Relaxed crystal structures

La3WO7 (P21/m), relaxed in r2SCAN+U:
{"group": "P2_1/m", "cell": {"a": 6.674, "b": 7.773, "c": 6.779, "beta": 111.59}, "sites": [["La", "2a", 0, 0, 0], ["La", "2e", 0.0828, 0.25, 0.5278], ["La", "2e", 0.5269, 0.25, 0.0772], ["W", "2d", 0.5, 0, 0.5], ["O", "2e", 0.1501, 0.25, 0.8885], ["O", "2e", 0.4281, 0.25, 0.4345], ["O", "2e", 0.9023, 0.25, 0.1631], ["O", "4f", 0.2007, 0.538, 0.4503], ["O", "4f", 0.4269, 0.5329, 0.1839]]}

WO2 (P21/c), relaxed in r2SCAN+U:
{"group": "P2_1/c", "cell": {"a": 5.747, "b": 4.896, "c": 5.686, "beta": 121.09}, "sites": [["W", "4e", 0.2359, 0.9918, 0.0148], ["O", "4e", 0.1076, 0.2168, 0.2311], ["O", "4e", 0.3938, 0.6987, 0.3015]]}

Rh2WO6 (P42/mnm), relaxed in r2SCAN+U:
{"group": "P4_2/mnm", "cell": {"a": 4.614, "c": 9.122}, "sites": [["W", "2a", 0, 0, 0], ["Rh", "4e", 0, 0, 0.3322], ["O", "4f", 0.2997, 0.2997, 0], ["O", "8j", 0.305, 0.305, 0.3434]]}

Ir2WO6 (P42/mnm), relaxed in r2SCAN+U:
{"group": "P4_2/mnm", "cell": {"a": 4.628, "c": 9.224}, "sites": [["W", "2a", 0, 0, 0], ["Ir", "4e", 0, 0, 0.3309], ["O", "4f", 0.3024, 0.3024, 0], ["O", "8j", 0.3043, 0.3043, 0.3439]]}

Rh2WO6 (P-31m), relaxed in r2SCAN+U:
{"group": "P-31m", "cell": {"a": 5.034, "c": 4.276}, "sites": [["W", "1a", 0, 0, 0], ["Rh", "2d", "1/3", "2/3", 0.5], ["O", "6k", 0.323, 0, 0.2467]]}

Rh2WO6 (P321), relaxed in r2SCAN+U:
{"group": "P321", "cell": {"a": 8.568, "c": 4.524}, "sites": [["W", "1a", 0, 0, 0], ["W", "2d", "1/3", "2/3", 0.5078], ["Rh", "3e", 0.3452, 0, 0], ["Rh", "3f", 0.6775, 0, 0.5], ["O", "6g", 0.1116, 0.8978, 0.7618], ["O", "6g", 0.4289, 0.5497, 0.752], ["O", "6g", 0.2165, 0.4533, 0.2691]]}

RhWO4 (Cmmm), relaxed in r2SCAN+U:
{"group": "Cmmm", "cell": {"a": 6.404, "b": 6.51, "c": 3.153}, "sites": [["Rh", "2a", 0, 0, 0], ["W", "2c", 0.5, 0, 0.5], ["O", "4h", 0.2004, 0, 0.5], ["O", "4i", 0, 0.3104, 0]]}

PtWO4 (Cmmm), relaxed in r2SCAN+U:
{"group": "Cmmm", "cell": {"a": 6.485, "b": 9.105, "c": 2.995}, "sites": [["Pt", "2a", 0, 0, 0], ["W", "2c", 0.5, 0, 0.5], ["O", "4h", 0.2023, 0, 0.5], ["O", "4i", 0, 0.3653, 0]]}

PtWO4 (P-1), relaxed in r2SCAN+U:
{"group": "P-1", "cell": {"a": 5.08, "b": 6.625, "c": 4.816, "alpha": 94.06, "beta": 95.15, "gamma": 73.19}, "sites": [["Pt", "2i", 0.4996, 0.6449, 0.2675], ["W", "2i", 0.0175, 0.1584, 0.2537], ["O", "2i", 0.2238, 0.3018, 0.4442], ["O", "2i", 0.2111, 0.8802, 0.4434], ["O", "2i", 0.754, 0.3878, 0.0736], ["O", "2i", 0.7875, 0.9579, 0.0375]]}

Rh2WO6 (Pbcn), relaxed in r2SCAN+U:
{"group": "Pbcn", "cell": {"a": 4.463, "b": 16.893, "c": 5.071}, "sites": [["Rh", "4c", 0, 0.0473, 0.25], ["W", "4c", 0, 0.3798, 0.25], ["Rh", "4c", 0, 0.7133, 0.25], ["O", "8d", 0.2691, 0.1256, 0.4319], ["O", "8d", 0.2582, 0.4584, 0.4094], ["O", "8d", 0.2608, 0.7973, 0.4113]]}

Rh2WO6 (P42/mnm), relaxed in r2SCANh:
{"group": "P4_2/mnm", "cell": {"a": 4.604, "c": 9.077}, "sites": [["W", "2a", 0, 0, 0], ["Rh", "4e", 0, 0, 0.3323], ["O", "4f", 0.2996, 0.2996, 0], ["O", "8j", 0.3051, 0.3051, 0.344]]}

SnWO4 (Pnna), relaxed in r2SCAN+U:
{"group": "Pnna", "cell": {"a": 5.617, "b": 11.74, "c": 5.009}, "sites": [["Sn", "4c", 0.25, 0, 0.2862], ["W", "4d", 0.6591, 0.25, 0.25], ["O", "8e", 0.3683, 0.2963, 0.5006], ["O", "8e", 0.5963, 0.1049, 0.3995]]}
